Relaxed surfaces of WRh7 (Cmmm)

Miller indices refer to the conventional cell with roughly a = 11.4 Å, b = 3.8 Å, c = 15.3 Å. A slab's termination, or an adsorbate's site, needn't be the most stable one. Unless it was free, the lattice is the bulk crystal's, which may come from another functional.

A (405) slab (105 Rh and 15 W atoms), relaxed in r2SCAN with the first 49 atoms held:
120
Lattice="3.8151 0 0 1.9076 41.912 0 0 0 26.3211" pbc="T T F"
W 3.815 38.003 11.07
Rh 1.908 1.505 11.249
Rh 3.815 40.682 11.158
W 1.908 4.149 11.373
Rh 1.908 6.891 11.414
Rh 1.908 9.635 11.552
Rh 1.908 12.257 11.629
Rh 1.908 15.001 11.657
Rh 1.908 17.732 11.802
Rh 1.908 20.361 11.89
Rh 1.908 23.097 11.928
Rh 1.908 25.845 12.07
Rh 1.908 28.503 12.115
Rh 1.908 31.16 12.16
Rh 1.908 33.908 12.302
Rh 1.908 36.644 12.341
Rh 1.908 39.273 12.428
Rh 3.815 0.092 12.573
Rh 3.815 2.836 12.601
Rh 3.815 5.458 12.679
Rh 3.815 8.202 12.816
W 3.815 10.944 12.857
Rh 3.815 13.588 12.982
Rh 3.815 16.323 13.072
W 3.815 19.002 13.161
Rh 3.815 21.68 13.249
Rh 3.815 24.416 13.339
W 3.815 27.06 13.464
Rh 3.815 29.802 13.505
Rh 3.815 32.545 13.642
Rh 3.815 35.168 13.72
Rh 3.815 37.911 13.748
Rh 3.815 40.643 13.893
Rh 1.908 1.36 13.981
Rh 1.908 4.095 14.019
Rh 1.908 6.844 14.161
Rh 1.908 9.501 14.206
Rh 1.908 12.158 14.251
Rh 1.908 14.906 14.393
Rh 1.908 17.642 14.431
Rh 1.908 20.271 14.519
Rh 1.908 23.003 14.664
Rh 1.908 25.746 14.692
Rh 1.908 28.368 14.769
Rh 1.908 31.112 14.907
W 1.908 33.854 14.948
Rh 1.908 36.498 15.073
Rh 1.908 39.233 15.163
W 0 0 15.251
Rh 3.815 5.758 7.456
Rh 3.815 8.359 7.494
Rh 3.815 11.087 7.607
Rh 3.815 13.827 7.67
Rh 3.815 16.445 7.749
Rh 3.815 19.187 7.884
Rh 3.815 21.918 7.933
Rh 3.815 24.517 8.05
W 1.908 7.048 8.707
Rh 1.908 4.372 8.751
Rh 1.908 9.698 8.816
Rh 1.908 12.418 8.878
W 1.908 15.094 9.003
Rh 1.908 17.774 9.068
Rh 1.908 20.501 9.17
W 1.908 23.153 9.28
Rh 1.908 25.867 9.433
Rh 1.908 28.629 9.515
Rh 1.908 31.244 9.59
Rh 1.908 34.005 9.704
Rh 1.908 36.735 9.777
Rh 1.908 39.365 9.858
Rh 3.815 0.198 9.975
Rh 3.815 2.927 9.982
Rh 3.815 5.601 10.048
Rh 3.815 8.264 10.062
Rh 3.815 11 10.211
Rh 3.815 13.731 10.241
Rh 3.815 16.358 10.322
Rh 3.815 19.086 10.463
Rh 3.815 21.82 10.504
Rh 3.815 24.448 10.595
Rh 3.815 27.2 10.732
W 3.815 29.95 10.784
Rh 3.815 32.592 10.903
Rh 3.815 35.316 11
Rh 3.815 2.687 15.32
Rh 3.815 5.413 15.419
W 3.815 8.051 15.535
Rh 3.815 10.826 15.577
Rh 3.815 13.554 15.8
Rh 3.815 16.186 15.804
Rh 3.815 18.916 15.868
Rh 3.815 21.638 16
Rh 3.815 24.262 16.1
Rh 3.815 26.998 16.112
Rh 3.815 29.736 16.26
Rh 3.815 32.399 16.273
Rh 3.815 35.074 16.34
Rh 3.815 37.804 16.346
Rh 1.908 1.269 16.544
Rh 3.815 40.55 16.464
Rh 1.908 3.997 16.617
Rh 1.908 6.759 16.732
Rh 1.908 9.375 16.805
Rh 1.908 12.156 16.886
W 1.908 14.874 16.962
Rh 1.908 17.491 17.151
Rh 1.908 20.22 17.252
W 1.908 22.902 17.323
Rh 1.908 25.582 17.438
Rh 1.908 28.301 17.509
W 1.908 30.952 17.614
Rh 1.908 33.628 17.57
Rh 3.815 15.885 18.357
Rh 3.815 18.798 18.448
Rh 3.815 21.525 18.571
Rh 3.815 24.153 18.661
Rh 3.815 26.911 18.715
Rh 3.815 29.642 18.827
Rh 3.815 32.243 18.865

A (110) slab (63 Rh and 9 W atoms), relaxed in r2SCAN with the first 32 atoms held:
72
Lattice="6.0334 0 0 0 15.3096 0 0 0 24.9888" pbc="T T F"
Rh 1.796 1.896 10.38
Rh 1.753 5.744 10.365
Rh 1.753 9.565 10.365
Rh 1.796 13.413 10.38
Rh 3.667 0 11.003
Rh 3.631 3.833 10.991
Rh 3.625 7.655 10.989
Rh 3.631 11.476 10.991
Rh 5.43 1.861 11.591
W 5.43 5.68 11.591
W 5.43 9.63 11.591
Rh 5.43 13.448 11.591
Rh 1.161 0 12.179
Rh 1.196 3.833 12.191
Rh 1.202 7.655 12.193
Rh 1.196 11.476 12.191
Rh 3.031 1.896 12.802
Rh 3.075 5.744 12.817
Rh 3.075 9.565 12.817
Rh 3.031 13.413 12.802
W 4.827 0 13.401
Rh 4.827 3.881 13.401
Rh 4.827 7.655 13.401
Rh 4.827 11.428 13.401
Rh 0.59 1.896 13.999
Rh 0.546 5.744 13.985
Rh 0.546 9.565 13.985
Rh 0.59 13.413 13.999
Rh 2.46 0 14.623
Rh 2.425 3.833 14.611
Rh 2.419 7.655 14.609
Rh 2.425 11.476 14.611
Rh 4.973 3.874 7.445
Rh 5.258 7.655 7.351
Rh 4.973 11.435 7.445
Rh 4.853 0 7.506
Rh 0.585 1.88 8.044
Rh 0.585 13.43 8.044
W 0.567 5.658 8.128
W 0.567 9.652 8.128
Rh 2.372 3.894 8.532
Rh 2.317 7.655 8.531
Rh 2.372 11.415 8.532
Rh 2.394 0 8.613
Rh 4.222 1.904 9.195
Rh 4.264 5.769 9.169
Rh 4.264 9.54 9.169
Rh 4.222 13.406 9.195
W 0.005 0 9.73
Rh 0.001 3.856 9.808
Rh 6.026 7.655 9.814
Rh 0.001 11.454 9.808
Rh 4.22 1.872 15.207
Rh 4.22 13.437 15.207
W 4.215 5.692 15.285
W 4.215 9.618 15.285
Rh 6.016 0 15.8
Rh 0.004 3.831 15.799
Rh 0 7.655 15.785
Rh 0.004 11.479 15.799
Rh 1.853 1.838 16.447
Rh 1.844 5.712 16.373
Rh 1.844 9.597 16.373
Rh 1.853 13.472 16.447
W 3.677 0 16.855
Rh 3.649 7.655 16.908
Rh 3.64 3.843 16.95
Rh 3.64 11.467 16.95
Rh 5.298 1.841 17.549
Rh 5.422 5.751 17.486
Rh 5.422 9.558 17.486
Rh 5.298 13.469 17.549

A (405) slab (105 Rh and 15 W atoms), relaxed in r2SCAN with the first 45 atoms held:
120
Lattice="3.8151 0 0 1.9076 41.912 0 0 0 25.0568" pbc="T T F"
Rh 3.815 16.453 10.625
Rh 3.815 19.188 10.664
Rh 3.815 21.937 10.806
Rh 3.815 24.594 10.851
Rh 3.815 27.251 10.896
Rh 3.815 30 11.038
Rh 3.815 32.735 11.076
Rh 3.815 35.364 11.163
Rh 3.815 38.096 11.309
Rh 3.815 40.839 11.337
Rh 1.908 1.549 11.414
Rh 1.908 4.293 11.552
W 1.908 7.035 11.593
Rh 1.908 9.679 11.717
Rh 1.908 12.415 11.808
W 1.908 15.093 11.896
Rh 1.908 17.772 11.985
Rh 1.908 20.507 12.075
W 1.908 23.151 12.199
Rh 1.908 25.893 12.241
Rh 1.908 28.637 12.378
Rh 1.908 31.259 12.456
Rh 1.908 34.002 12.484
Rh 1.908 36.734 12.629
Rh 1.908 39.363 12.716
Rh 3.815 0.187 12.755
Rh 3.815 2.935 12.897
Rh 3.815 5.592 12.942
Rh 3.815 8.25 12.987
Rh 3.815 10.998 13.128
Rh 3.815 13.733 13.167
Rh 3.815 16.363 13.254
Rh 3.815 19.094 13.4
Rh 3.815 21.837 13.427
Rh 3.815 24.46 13.505
Rh 3.815 27.203 13.642
W 3.815 29.945 13.684
Rh 3.815 32.589 13.808
Rh 3.815 35.325 13.899
W 3.815 38.003 13.987
Rh 3.815 40.682 14.075
Rh 1.908 1.505 14.166
W 1.908 4.149 14.29
Rh 1.908 6.891 14.332
Rh 1.908 9.635 14.469
Rh 3.814 0.518 7.441
Rh 3.815 5.739 7.613
W 3.815 3.12 7.72
Rh 3.815 8.554 7.701
Rh 3.815 13.823 7.881
W 3.815 11.177 7.969
Rh 3.815 16.634 7.975
W 3.815 19.248 8.226
Rh 3.815 21.949 8.174
Rh 3.815 24.729 8.25
Rh 3.815 27.342 8.324
Rh 3.815 30.103 8.437
Rh 3.815 32.839 8.495
Rh 3.816 35.458 8.583
Rh 1.907 1.722 8.689
Rh 1.907 4.375 8.713
Rh 3.814 38.183 8.704
Rh 3.815 40.957 8.689
Rh 1.907 7.099 8.909
Rh 1.908 9.828 8.901
Rh 1.907 12.466 8.995
Rh 1.907 15.184 9.179
Rh 1.908 17.916 9.175
Rh 1.907 20.553 9.235
Rh 1.908 23.281 9.479
W 1.908 26.049 9.516
Rh 1.908 28.688 9.635
Rh 1.908 31.416 9.717
W 1.908 34.089 9.843
Rh 1.907 36.786 9.899
Rh 1.908 39.506 9.963
W 3.815 0.193 10.088
Rh 3.815 2.964 10.169
Rh 3.815 5.724 10.282
Rh 3.815 8.354 10.355
Rh 3.815 11.093 10.412
Rh 3.815 13.822 10.532
Rh 1.908 12.263 14.543
Rh 1.907 14.996 14.586
Rh 1.908 17.733 14.72
Rh 1.907 20.363 14.812
Rh 1.907 23.099 14.848
Rh 1.907 25.85 14.999
Rh 1.907 28.523 15.016
Rh 1.907 31.209 15.112
Rh 1.907 33.911 15.257
Rh 1.907 36.633 15.266
Rh 1.908 39.281 15.357
Rh 3.815 2.82 15.543
Rh 3.815 0.098 15.551
Rh 3.815 5.458 15.629
Rh 3.815 8.191 15.732
W 3.815 10.912 15.798
Rh 3.815 13.586 15.905
Rh 3.815 16.32 15.993
W 3.815 19.004 16.058
Rh 3.815 21.686 16.177
Rh 3.815 24.41 16.239
Rh 3.815 29.803 16.314
W 3.815 27.05 16.365
Rh 3.816 32.572 16.409
Rh 3.815 35.19 16.483
Rh 3.815 37.906 16.551
Rh 3.816 40.64 16.653
Rh 1.908 1.364 16.758
Rh 1.908 4.112 16.832
Rh 1.908 6.843 16.938
Rh 1.908 9.547 17.029
Rh 1.907 12.169 17.12
Rh 1.908 14.916 17.18
Rh 1.907 17.651 17.297
Rh 1.908 20.267 17.381
Rh 1.907 23.012 17.449
Rh 1.907 25.75 17.565
Rh 1.907 28.353 17.601

A (403) slab (105 Rh and 15 W atoms), relaxed in r2SCAN with the first 66 atoms held:
120
Lattice="3.8151 0 0 1.9076 35.1056 0 0 0 30.1402" pbc="T T F"
Rh 3.815 23.059 11.735
Rh 3.815 3.385 11.762
Rh 1.908 18.733 11.888
Rh 3.815 34.196 12.039
Rh 3.815 14.53 12.074
Rh 1.908 29.89 12.197
Rh 1.908 10.239 12.362
Rh 3.815 25.629 12.412
Rh 3.815 5.914 12.462
Rh 1.908 21.368 12.627
Rh 1.908 1.623 12.75
Rh 3.815 17.062 12.785
Rh 1.908 32.525 12.936
Rh 1.908 12.767 13.063
Rh 3.815 28.199 13.089
Rh 3.815 8.546 13.249
Rh 1.908 4.271 13.439
W 1.908 23.907 13.378
Rh 3.815 19.681 13.577
W 0 0 13.66
Rh 1.908 15.425 13.743
W 3.815 11.199 13.942
Rh 3.815 30.835 13.881
Rh 1.908 26.56 14.072
Rh 1.908 6.906 14.232
Rh 3.815 22.338 14.258
Rh 3.815 2.58 14.384
Rh 1.908 18.043 14.535
Rh 3.815 33.482 14.571
Rh 3.815 13.737 14.693
Rh 1.908 9.476 14.908
Rh 1.908 29.192 14.859
Rh 3.815 24.866 14.958
Rh 3.815 5.216 15.124
Rh 1.908 20.576 15.246
Rh 1.908 0.909 15.282
Rh 3.815 16.372 15.432
Rh 1.908 12.046 15.585
Rh 1.908 31.72 15.559
Rh 3.815 27.498 15.745
W 3.815 7.754 15.874
Rh 1.908 23.224 15.935
Rh 1.908 3.528 16.073
W 3.815 18.953 16.156
Rh 1.908 34.378 16.239
Rh 1.908 14.682 16.377
W 3.815 30.152 16.438
Rh 3.815 10.407 16.568
Rh 1.908 25.859 16.728
Rh 1.908 6.185 16.754
Rh 3.815 21.533 16.88
Rh 3.815 1.891 17.031
Rh 1.908 17.329 17.067
Rh 3.815 32.69 17.189
Rh 3.815 13.039 17.355
Rh 1.908 28.429 17.405
Rh 1.908 8.714 17.454
Rh 3.815 24.168 17.62
Rh 3.815 4.423 17.742
Rh 1.908 19.862 17.778
Rh 1.908 0.22 17.929
Rh 3.815 15.567 18.055
Rh 1.908 30.999 18.081
Rh 1.908 11.346 18.241
Rh 3.815 7.071 18.432
W 3.815 26.706 18.371
Rh 3.815 7.48 7.456
Rh 3.815 9.984 8.124
Rh 1.908 5.823 8.374
Rh 3.815 12.597 8.888
W 1.908 8.415 8.989
Rh 3.815 4.152 9.254
Rh 3.815 15.244 9.603
Rh 1.908 10.961 9.719
Rh 3.815 6.709 9.935
Rh 3.815 26.41 9.949
Rh 1.908 2.43 10.209
Rh 3.815 17.768 10.302
Rh 1.908 13.579 10.448
Rh 3.815 9.272 10.594
Rh 3.815 28.923 10.62
W 1.908 4.932 10.831
Rh 1.908 24.739 10.877
Rh 3.815 20.398 11.088
Rh 3.815 0.787 11.157
W 1.908 16.148 11.199
Rh 3.815 11.892 11.389
Rh 3.815 31.562 11.385
W 1.908 27.343 11.485
Rh 1.908 7.609 11.586
W 1.908 2.811 18.618
Rh 1.908 22.469 18.56
Rh 3.815 18.215 18.736
Rh 1.908 33.653 18.735
W 1.908 14.012 18.975
Rh 3.815 29.305 18.961
Rh 3.815 9.688 19.226
Rh 1.908 25.117 19.234
Rh 1.908 5.379 19.374
Rh 3.815 1.185 19.509
Rh 3.815 20.814 19.523
Rh 1.908 16.532 19.691
Rh 3.815 12.265 19.886
Rh 1.908 27.647 19.902
Rh 1.908 8 20.101
Rh 3.815 3.709 20.214
Rh 3.815 23.339 20.216
Rh 1.908 19.146 20.414
Rh 3.815 14.848 20.601
W 1.908 10.548 20.826
Rh 3.815 6.359 20.93
Rh 3.815 25.933 20.852
W 1.908 21.738 21.09
Rh 3.815 17.51 21.233
Rh 1.908 13.151 21.442
Rh 3.815 8.985 21.698
Rh 1.908 24.277 21.764
Rh 3.815 20.108 22.006
Rh 3.815 11.494 22.36
Rh 3.815 22.611 22.687

A (102) slab (84 Rh and 12 W atoms), relaxed in r2SCAN with the first 45 atoms held:
96
Lattice="3.8151 0 0 0 27.5426 0 0 0 29.0137" pbc="T T F"
Rh 1.908 3.707 11.601
Rh 0 10.595 11.609
Rh 1.908 17.472 11.611
Rh 0 24.33 11.585
W 1.908 14.869 12.091
Rh 0 21.75 12.099
Rh 1.908 1.035 12.186
W 0 7.915 12.193
Rh 0 5.312 12.674
Rh 1.908 12.19 12.676
Rh 0 19.077 12.684
Rh 1.908 25.997 12.7
Rh 0 2.628 13.209
Rh 1.908 9.487 13.167
Rh 0 16.369 13.172
Rh 1.908 23.304 13.181
W 0 0 13.733
Rh 1.908 6.916 13.688
Rh 0 13.771 13.733
Rh 1.908 20.627 13.778
Rh 1.908 4.238 14.286
Rh 0 11.174 14.295
Rh 1.908 18.056 14.3
Rh 0 24.914 14.257
Rh 1.908 1.545 14.767
Rh 0 8.465 14.783
Rh 1.908 15.353 14.791
Rh 0 22.23 14.792
W 0 19.627 15.273
Rh 1.908 26.508 15.28
Rh 0 5.793 15.368
W 1.908 12.673 15.375
Rh 0 3.213 15.882
Rh 1.908 10.071 15.856
Rh 0 16.948 15.857
Rh 1.908 23.836 15.866
Rh 0 14.245 16.348
Rh 0 0.52 16.362
Rh 1.908 7.386 16.391
Rh 1.908 21.127 16.354
W 1.908 4.758 16.915
Rh 0 11.674 16.87
Rh 1.908 18.53 16.915
Rh 0 25.385 16.96
Rh 1.908 2.13 17.439
Rh 0 4.203 7.509
Rh 1.908 11.051 7.492
Rh 0 1.647 7.981
Rh 1.908 8.517 8.002
Rh 1.908 5.84 8.541
Rh 0 12.683 8.542
Rh 0 26.517 8.556
W 1.908 3.152 9.017
W 0 10.114 8.956
Rh 0 23.814 9.058
Rh 1.908 0.547 9.506
Rh 0 7.426 9.523
Rh 1.908 14.251 9.582
Rh 0 21.244 9.572
Rh 0 4.711 9.997
Rh 1.908 11.595 10.01
Rh 1.908 25.412 10.034
Rh 0 18.556 10.131
Rh 0 2.135 10.514
Rh 1.908 9.011 10.556
Rh 0 15.883 10.584
W 1.908 22.786 10.579
Rh 1.908 6.405 11.121
Rh 0 13.309 11.138
Rh 1.908 20.139 11.064
Rh 0 27.009 11.088
Rh 0 9.01 17.457
Rh 1.908 15.943 17.493
Rh 0 22.836 17.55
Rh 0 6.288 17.935
Rh 0 20.13 17.946
Rh 1.908 13.241 17.963
Rh 1.908 26.992 17.957
W 1.908 24.391 18.381
Rh 0 3.688 18.476
W 0 17.426 18.542
Rh 1.908 10.575 18.554
Rh 0 1.035 18.91
Rh 1.908 21.726 18.922
Rh 1.908 7.996 19.039
Rh 0 14.832 19.03
Rh 1.908 5.349 19.467
Rh 1.908 19.004 19.478
Rh 0 25.726 19.502
Rh 0 12.158 19.564
W 0 9.521 20.038
Rh 1.908 16.44 20.007
Rh 0 6.925 20.507
Rh 1.908 13.721 20.519
Rh 1.908 11.066 21.075
Rh 1.908 8.521 21.561
